Relaxed structures: P-3m1 Cs2PtC2(10-10) on P212121 As2O5(100)

5 cells of Cs2PtC2(10-10) on 2 of As2O5(100), with [1-21-6] along [011]; the film is strained by +3.4% and −3.2% in the plane and +0.5% along its normal. The learned potential PET-MAD placed the film on the substrate, for up to three pairs of terminations. DFT then relaxed up to 6 Å on each side of the interface, with the rest of the substrate held and the rest of the film rigid, and the same atoms of each slab alone.

The interface (As64C50Cs50O160Pt25), relaxed in r2SCAN+rVV10:
349
Lattice="8.477 8.6553 0 -8.477 8.6553 0 0 0 57.6" pbc="T T F"
O -0.234 7.532 6.533
O -0.234 16.187 6.533
As -1.325 3.604 6.858
As -1.325 12.259 6.858
O -0.103 4.795 7.365
O -0.103 13.45 7.365
As -0.368 6.497 7.742
As -0.368 15.152 7.742
O -0.614 2.22 7.806
O -0.614 10.876 7.806
O -2.665 4.053 7.945
O -2.665 12.708 7.945
O -2.014 6.48 8.358
O -2.014 15.135 8.358
O -4.022 10.136 8.76
O 4.455 10.136 8.76
O -6.458 8.715 8.925
O 2.019 8.715 8.925
O 0.737 6.538 9.064
O -6.622 10.117 9.07
O 1.855 10.117 9.07
O 0.737 15.193 9.064
As 0.133 1.795 9.268
As -2.784 5.181 9.312
As 0.133 10.45 9.268
As -2.784 13.837 9.312
O -0.388 8.913 9.727
O 8.089 8.913 9.727
O -4.138 12.83 9.932
O 4.34 12.83 9.932
O -3.586 6.612 10.07
O 4.891 6.612 10.07
As -3.953 11.051 10.073
As 4.524 11.051 10.073
As -7.401 7.853 10.277
As 1.076 7.853 10.277
O 0.18 3.012 10.437
O -1.49 4.863 10.363
O 0.18 11.667 10.437
O -1.49 13.518 10.363
O -2.273 10.962 10.59
O 6.204 10.962 10.59
O -6.2 6.564 10.91
O 2.277 6.564 10.91
O -0.247 7.183 11.294
O -0.247 15.838 11.294
As -4.603 6.798 11.42
As 3.874 6.798 11.42
O -5.061 10.88 11.376
O 3.415 10.88 11.376
As -1.284 3.47 11.522
As -1.284 12.125 11.522
O -6.967 9.046 11.573
O 1.51 9.046 11.573
O -4.299 8.437 11.729
O 4.178 8.437 11.729
O -0.018 4.493 12.36
O -0.018 13.148 12.36
O -2.674 3.92 12.536
O -2.674 12.575 12.536
O -0.892 2.065 12.615
As -0.289 6.153 12.615
As -5.524 9.53 12.551
As 2.953 9.53 12.551
O -0.892 10.72 12.615
As -0.289 14.808 12.615
O -4.42 5.778 12.739
O 4.058 5.778 12.739
O -1.912 6.478 12.982
O -1.912 15.134 12.982
O 1.912 2.151 13.379
O 1.912 10.806 13.379
O -4.056 10.103 13.529
O 4.421 10.103 13.529
O 0.924 6.438 13.713
O 0.924 15.094 13.713
As 0.28 1.872 13.799
As -2.948 5.18 13.77
As 0.28 10.527 13.799
As -2.948 13.835 13.77
O -5.794 8.287 13.889
O 2.683 8.287 13.889
O 0.039 0.206 14.098
O 0.039 8.861 14.098
O -4.2 12.777 14.581
O 4.277 12.777 14.581
O -1.555 4.696 14.79
O -1.555 13.351 14.79
As -7.186 7.803 14.908
As 1.29 7.803 14.908
As -3.958 11.111 14.88
As 4.519 11.111 14.88
O -3.315 6.545 14.966
O 5.162 6.545 14.966
O 0.182 2.88 15.15
O 0.183 11.535 15.15
O -2.326 10.832 15.3
O 6.151 10.832 15.3
O -6.151 6.505 15.697
O 2.326 6.505 15.697
O -0.182 7.207 15.847
O -0.182 15.863 15.847
O -5.162 10.872 16.03
O 3.315 10.872 16.03
As -1.29 3.476 16.088
As -4.519 6.784 16.116
As 3.958 6.784 16.116
As -1.291 12.131 16.088
O -6.922 9.024 16.206
O 1.555 9.024 16.206
O -4.277 8.449 16.415
O 4.2 8.449 16.415
O -0.039 4.534 16.899
O -0.039 13.189 16.899
O -2.683 3.959 17.108
O -2.683 12.614 17.108
As -0.28 6.199 17.197
As -5.529 9.507 17.226
As 2.948 9.507 17.226
As -0.28 14.855 17.197
O -0.924 2.111 17.283
O -0.924 10.766 17.283
O -4.421 5.776 17.467
O 4.056 5.776 17.467
O -1.912 6.478 17.617
O -1.912 15.134 17.617
O 1.912 2.151 18.014
O 1.912 10.806 18.014
O -4.056 10.103 18.164
O 4.421 10.103 18.164
O 0.924 6.438 18.348
O 0.924 15.094 18.348
As 0.28 1.872 18.434
As -2.948 5.18 18.405
As 0.28 10.527 18.434
As -2.948 13.835 18.405
O -5.794 8.287 18.524
O 2.683 8.287 18.524
O 0.039 0.206 18.733
O 0.039 8.861 18.733
O -4.2 12.777 19.216
O 4.277 12.777 19.216
O -1.555 4.696 19.425
O -1.555 13.351 19.425
As -7.186 7.803 19.544
As 1.29 7.803 19.544
As -3.958 11.111 19.515
As 4.519 11.111 19.515
O -3.315 6.545 19.601
O 5.162 6.545 19.601
O 0.182 2.88 19.785
O 0.183 11.535 19.785
O -2.326 10.832 19.935
O 6.151 10.832 19.935
O -6.134 6.537 20.354
O 2.333 6.537 20.365
O -0.17 7.241 20.529
O -0.149 15.895 20.538
As -1.326 3.458 20.744
O -5.141 10.921 20.688
O 3.318 10.925 20.669
As -1.317 12.124 20.74
As -4.497 6.793 20.77
As 3.978 6.802 20.756
O -6.894 9.047 20.806
O 1.567 9.046 20.806
O -4.253 8.471 21.049
O 4.204 8.481 21.019
O -0.102 4.559 21.527
O -0.079 13.224 21.501
O -2.768 12.638 21.634
O -2.761 3.962 21.671
As -0.5 6.188 21.779
As -5.519 9.559 21.82
As 2.948 9.571 21.798
As -0.441 14.851 21.814
O -0.948 2.109 21.96
O -0.941 10.813 22
O -4.489 5.749 22.103
O 4.016 5.8 22.114
O -2.09 6.538 22.143
O -2.043 15.215 22.147
O 1.854 10.754 22.631
O 1.834 2.062 22.662
O -4.141 10.103 22.917
O 4.366 10.092 22.869
As -2.976 13.781 23.022
As 0.202 1.774 23.147
As -3.027 5.113 23.068
O -5.741 8.192 23.054
O 2.737 8.22 23.066
O 0.52 6.299 23.181
O -8.432 8.667 23.199
O 0.06 8.73 23.201
As 0.23 10.498 23.179
O 0.618 14.934 23.181
As 1.349 7.672 23.848
O -4.35 12.748 23.831
As -7.099 7.678 23.907
O 4.065 12.703 23.87
O -1.672 13.351 23.94
O -1.761 4.693 24.038
O -3.478 6.643 24.254
O 5.063 6.603 24.293
As -4.139 11.118 24.296
As 4.321 11.064 24.269
O -0.052 2.334 24.644
O 2.252 6.306 24.711
O 0.058 11.047 24.692
O -6.239 6.383 24.87
O 2.845 10.601 25.146
O -5.614 10.821 25.221
O -2.886 10.801 25.282
As 3.812 6.49 25.394
O -7.266 8.585 25.433
O 5.508 10.79 25.353
As -4.642 6.669 25.453
O 1.151 8.401 25.458
O -4.614 8.401 25.858
O 3.81 8.163 26.013
Cs 0.079 4.589 26.122
Cs 6.86 8.535 26.187
Cs -1.689 8.522 26.341
As 2.459 9.297 26.303
As -5.969 9.469 26.322
Cs -1.152 12.814 26.517
O 4.024 5.471 26.648
O -4.316 5.844 26.815
Cs 4.041 11.939 27.737
Cs 4.218 5.521 29.355
C 1.518 9.465 29.746
C 0.267 9.801 29.703
Pt -1.712 10.335 29.719
C -3.667 10.861 29.73
Pt 1.654 3.292 29.796
C -0.221 4.087 29.817
C 6.642 7.817 29.752
C 5.439 8.297 29.754
Pt 3.483 8.917 29.769
C -4.91 11.23 29.756
C 1.958 14.959 29.826
Pt 0.039 15.68 29.781
C -1.412 4.595 29.851
Pt -3.325 5.317 29.946
C -5.281 5.933 29.916
Cs -0.89 7.328 31.346
Cs 0.624 12.501 31.328
Cs -6.113 8.921 31.406
Cs 5.94 10.832 31.479
Cs 0.689 3.889 33.05
Cs 7.037 7.328 32.988
Cs 2.317 9.011 33.025
Cs -3.073 10.944 32.977
Cs -4.607 5.622 33.134
C -0.859 1.459 34.773
C 4.734 5.36 34.763
Pt 2.782 6.003 34.768
C 0.836 6.652 34.773
C -0.352 7.091 34.763
Pt -2.304 7.734 34.768
C -4.25 8.383 34.773
C -5.439 8.822 34.763
Pt -7.39 9.465 34.768
C 6.429 10.553 34.763
Pt 4.477 11.196 34.768
C 2.531 11.845 34.773
C 1.343 12.284 34.763
Pt -0.609 12.928 34.768
C -2.555 13.577 34.773
Cs -1.762 4.673 36.421
Cs 5.019 8.135 36.421
Cs -0.067 9.866 36.421
Cs -5.153 11.598 36.421
Cs 1.628 15.06 36.421
Cs -0.292 1.281 38.022
Cs 1.404 6.474 38.022
Cs -3.683 8.205 38.022
Cs 3.099 11.667 38.022
Cs -1.987 13.398 38.022
Pt 1.934 3.407 39.677
C -0.012 4.056 39.682
C -1.2 4.494 39.673
Pt -3.152 5.138 39.677
C -5.098 5.787 39.682
C 6.77 7.518 39.682
C 5.582 7.957 39.673
Pt 3.63 8.6 39.677
C 1.684 9.249 39.682
C 0.495 9.688 39.673
Pt -1.456 10.331 39.677
C -3.402 10.98 39.682
C -4.591 11.419 39.673
C 2.191 14.881 39.673
Pt 0.239 15.524 39.677
Cs 4.172 5.539 41.331
Cs -0.915 7.27 41.331
Cs -6.001 9.001 41.331
Cs 5.867 10.732 41.331
Cs 0.781 12.463 41.331
Cs 0.556 3.877 42.931
Cs -4.53 5.608 42.931
Cs 2.251 9.07 42.931
Cs -2.835 10.802 42.931
Cs -1.14 15.995 42.931
C -0.859 1.459 44.592
C 4.734 5.36 44.582
Pt 2.782 6.003 44.587
C 0.836 6.652 44.592
C -0.352 7.091 44.582
Pt -2.304 7.734 44.587
C -4.25 8.383 44.592
C -5.439 8.822 44.582
Pt -7.39 9.465 44.587
C 6.429 10.553 44.582
Pt 4.477 11.196 44.587
C 2.531 11.845 44.592
C 1.343 12.284 44.582
Pt -0.609 12.928 44.587
C -2.555 13.577 44.592
Cs -1.762 4.673 46.24
Cs 5.019 8.135 46.24
Cs -0.067 9.866 46.24
Cs -5.153 11.598 46.24
Cs 1.628 15.06 46.24
Cs -0.225 1.281 47.785
Cs 1.471 6.474 47.785
Cs -3.615 8.205 47.785
Cs 3.166 11.667 47.785
Cs -1.92 13.398 47.785
Pt 1.901 3.438 49.486
C -0.033 4.102 49.481
C -1.241 4.511 49.454
Pt -3.186 5.169 49.486
C -5.119 5.833 49.481
C 6.749 7.564 49.481
C 5.541 7.973 49.454
Pt 3.596 8.631 49.486
C 1.663 9.295 49.481
C 0.455 9.704 49.454
Pt -1.49 10.362 49.486
C -3.424 11.026 49.481
C -4.631 11.435 49.454
C 2.15 14.897 49.454
Pt 0.205 15.556 49.486
Cs 4.395 5.482 51.07
Cs -0.691 7.213 51.07
Cs -5.777 8.944 51.07
Cs 6.091 10.675 51.07
Cs 1.004 12.407 51.07
